Relaxed crystal structures

Ca(ClO4)2 (I-4m2), relaxed in r2SCAN:
{"group": "I-4m2", "cell": {"a": 7.005, "c": 6.101}, "sites": [["Ca", "2a", 0, 0, 0], ["Cl", "2b", 0, 0, 0.5], ["Cl", "2c", 0, 0.5, 0.25], ["O", "8i", 0.1666, 0, 0.3588], ["O", "8i", 0.3326, 0, 0.8873]]}

Mg(ClO4)2 (I-4m2), relaxed in r2SCAN:
{"group": "I-4m2", "cell": {"a": 6.775, "c": 5.624}, "sites": [["Mg", "2a", 0, 0, 0], ["Cl", "2b", 0, 0, 0.5], ["Cl", "2c", 0, 0.5, 0.25], ["O", "8i", 0.1702, 0, 0.3434], ["O", "8i", 0.3268, 0, 0.8989]]}

Mg(ClO4)2 (C2/m), relaxed in r2SCAN:
{"group": "C2/m", "cell": {"a": 8.26, "b": 5.282, "c": 7.038, "beta": 95.86}, "sites": [["Mg", "2a", 0, 0, 0], ["Cl", "4i", 0.3755, 0, 0.2268], ["O", "4i", 0.2464, 0, 0.0689], ["O", "4i", 0.3131, 0, 0.4055], ["O", "8j", 0.4762, 0.2225, 0.2058]]}

Sr(ClO4)2 (I-4), relaxed in r2SCAN:
{"group": "I-4", "cell": {"a": 5.16, "c": 11.692}, "sites": [["Sr", "2b", 0, 0, 0.5], ["Cl", "2a", 0, 0, 0], ["Cl", "2c", 0, 0.5, 0.25], ["O", "8g", 0.2159, 0.0856, 0.0697], ["O", "8g", 0.213, 0.5844, 0.1792]]}

NaClO4 (I41/a), relaxed in r2SCAN:
{"group": "I4_1/a", "origin": 1, "cell": {"a": 4.899, "c": 12.389}, "sites": [["Na", "4b", 0, 0, 0.5], ["Cl", "4a", 0, 0, 0], ["O", "16f", 0.2186, 0.1074, 0.0662]]}

Sr(ClO4)2 (C2/m), relaxed in r2SCAN:
{"group": "C2/m", "cell": {"a": 6.885, "b": 7.055, "c": 6.975, "beta": 123.69}, "sites": [["Sr", "2a", 0, 0, 0], ["Cl", "4i", 0.6183, 0, 0.3023], ["O", "8j", 0.4679, 0.1659, 0.1998], ["O", "4i", 0.7951, 0, 0.255], ["O", "4i", 0.7228, 0, 0.546]]}

Sr(ClO4)2 (P-1), relaxed in r2SCAN:
{"group": "P-1", "cell": {"a": 4.823, "b": 5.058, "c": 6.673, "alpha": 68.86, "beta": 68.98, "gamma": 89.54}, "sites": [["Sr", "1a", 0, 0, 0], ["Cl", "2i", 0.3922, 0.3427, 0.3081], ["O", "2i", 0.268, 0.6059, 0.2476], ["O", "2i", 0.2819, 0.5968, 0.8109], ["O", "2i", 0.2822, 0.1413, 0.2368], ["O", "2i", 0.3172, 0.2195, 0.5544]]}

Ca(ClO4)2 (C2/m), relaxed in r2SCAN:
{"group": "C2/m", "cell": {"a": 9.677, "b": 5.72, "c": 6.002, "beta": 90.24}, "sites": [["Ca", "2a", 0, 0, 0], ["Cl", "4i", 0.3426, 0, 0.7072], ["O", "4i", 0.2184, 0, 0.8423], ["O", "4i", 0.3099, 0, 0.4772], ["O", "8j", 0.0768, 0.2947, 0.2356]]}
